Relaxed surfaces of CuAsMg (P4/nmm)

Miller indices refer to the conventional cell with roughly a = 4.0 Å, c = 6.2 Å. A slab's termination, or an adsorbate's site, needn't be the most stable one. Unless it was free, the lattice is the bulk crystal's, which may come from another functional.

A (001) slab (4 As, 4 Cu and 4 Mg atoms), relaxed in r2SCAN:
12
Lattice="3.9613 0 0 0 3.9613 0 0 0 24.6065" pbc="T T F"
Mg 2.971 2.971 7.308
As 0.99 0.99 7.47
Cu 2.971 0.99 9.204
Cu 0.99 2.971 9.204
As 2.971 2.971 10.77
Mg 0.99 0.99 11.17
Mg 2.971 2.971 13.437
As 0.99 0.99 13.836
Cu 2.971 0.99 15.402
Cu 0.99 2.971 15.402
As 2.971 2.971 17.137
Mg 0.99 0.99 17.299

A (111) slab (10 As, 10 Cu and 10 Mg atoms), relaxed in r2SCAN:
30
Lattice="5.6021 0 0 2.8011 6.8625 0 0 0 25.8096" pbc="T T F"
As 5.602 0.716 7.134
Mg 2.801 1.071 7.4
Cu 4.105 5.661 8.022
Cu 7.099 5.661 8.022
Mg 5.602 3.17 8.195
As 2.801 3.641 8.223
As 5.602 6.49 9.765
Mg 5.602 0.2 9.904
Cu 4.091 4.518 10.378
Cu 7.113 4.518 10.378
Mg 2.801 2.14 10.723
As 5.602 2.616 10.963
As 2.801 5.468 12.327
Mg 5.602 5.79 12.477
Cu 1.419 3.433 12.905
Cu 4.183 3.433 12.905
Mg 5.602 1.075 13.332
As 2.801 1.397 13.483
As 5.602 4.249 14.847
Mg 2.801 4.725 15.087
Cu 1.511 2.347 15.431
Cu 4.091 2.347 15.431
Mg 5.602 6.666 15.906
As 5.602 0.375 16.045
As 2.801 3.224 17.587
Mg 5.602 3.695 17.614
Cu 1.497 1.205 17.787
Cu 4.105 1.205 17.787
Mg 2.801 5.794 18.409
As 5.602 6.149 18.676

A (110) slab (20 As, 20 Cu and 20 Mg atoms), relaxed in r2SCAN:
60
Lattice="8.4043 0 0 0.9357 8.352 0 0 0 28.3253" pbc="T T F"
Cu 7.386 1.137 7.702
Cu 5.686 3.038 7.71
As 7.9 3.308 8.322
As 3.497 3.114 8.39
Mg 1.596 5.186 8.402
As 8.149 7.302 8.371
As 3.824 7.176 8.489
Mg 4.869 0.591 8.741
Mg 1.621 1.258 8.688
Mg 6.097 5.644 8.688
Cu 3.794 5.08 10.024
Cu 1.725 7.39 10.006
Cu 7.48 1.091 10.136
Cu 5.654 3.132 10.147
Mg 4.239 7.564 11.234
Mg 3.196 2.815 11.316
Mg 8.077 3.455 11.349
As 1.623 5.226 11.303
Mg 7.82 7.035 11.304
As 5.338 1.002 11.411
As 1.187 1.104 11.417
As 5.894 5.23 11.425
Cu 3.704 5.248 12.738
Cu 1.857 7.301 12.741
Cu 7.479 1.036 12.826
Cu 5.634 3.113 12.818
As 3.474 3.133 14.124
Mg 1.289 4.923 14.122
As 3.968 7.332 14.148
Mg 5.029 0.726 14.159
Mg 1.514 1.341 14.203
As 7.733 3.131 14.201
Mg 6.178 5.538 14.166
As 8.174 7.284 14.177
Cu 5.573 3.151 15.507
Cu 3.728 5.228 15.5
Cu 7.503 1.016 15.587
Cu 1.881 7.315 15.585
As 5.313 1.034 16.9
As 1.616 5.16 16.909
As 5.869 5.262 16.914
As 1.18 1.038 17.022
Mg 3.13 2.809 16.976
Mg 8.011 3.449 17.009
Mg 4.323 7.581 17.021
Mg 7.904 7.052 17.092
Cu 5.553 3.132 18.179
Cu 3.727 5.173 18.189
Cu 7.413 1.184 18.301
Cu 2.014 7.226 18.32
Mg 5.111 0.62 19.637
Mg 1.182 5.006 19.637
Mg 6.338 5.673 19.585
As 8.319 7.441 19.837
Mg 1.207 1.078 19.923
As 7.71 3.15 19.935
As 3.307 2.956 20.003
As 3.994 7.314 19.954
Cu 5.521 3.226 20.616
Cu 3.821 5.127 20.624

A (113) slab (14 As, 14 Cu and 14 Mg atoms), relaxed in r2SCAN:
42
Lattice="5.6021 0 0 2.8011 10.4815 0 0 0 25.9153" pbc="T T F"
Mg 5.602 1.475 7.412
As 2.801 1.597 7.373
Cu 1.549 3.538 8.166
Cu 4.053 3.538 8.166
As 2.801 5.673 8.235
Mg 5.602 5.828 8.695
Mg 5.602 9.779 8.85
As 2.801 9.904 9.079
Cu 1.478 1.445 9.78
Cu 4.124 1.445 9.78
As 5.602 3.469 10.062
Mg 2.801 7.349 10.271
Mg 2.801 3.892 10.469
As 5.602 7.67 10.728
Cu 4.149 9.674 11.27
Cu 7.056 9.674 11.27
As 2.801 1.261 11.834
Mg 5.602 1.477 12.109
Mg 5.602 5.201 12.151
As 2.801 5.498 12.532
Cu 4.249 7.489 12.958
Cu 6.956 7.489 12.958
As 2.801 9.48 13.383
Mg 2.801 3.02 13.806
Mg 5.602 9.777 13.764
As 5.602 3.236 14.081
Cu 1.454 5.304 14.646
Cu 4.149 5.304 14.646
As 5.602 7.308 15.188
Mg 5.602 0.605 15.446
Mg 2.801 7.629 15.645
As 2.801 1.027 15.853
Cu 1.323 3.052 16.135
Cu 4.279 3.052 16.135
As 2.801 5.074 16.836
Mg 5.602 5.199 17.065
Mg 5.602 9.15 17.22
Cu 1.252 0.959 17.75
Cu 4.35 0.959 17.75
As 2.801 9.305 17.68
As 5.602 2.9 18.542
Mg 2.801 3.021 18.503
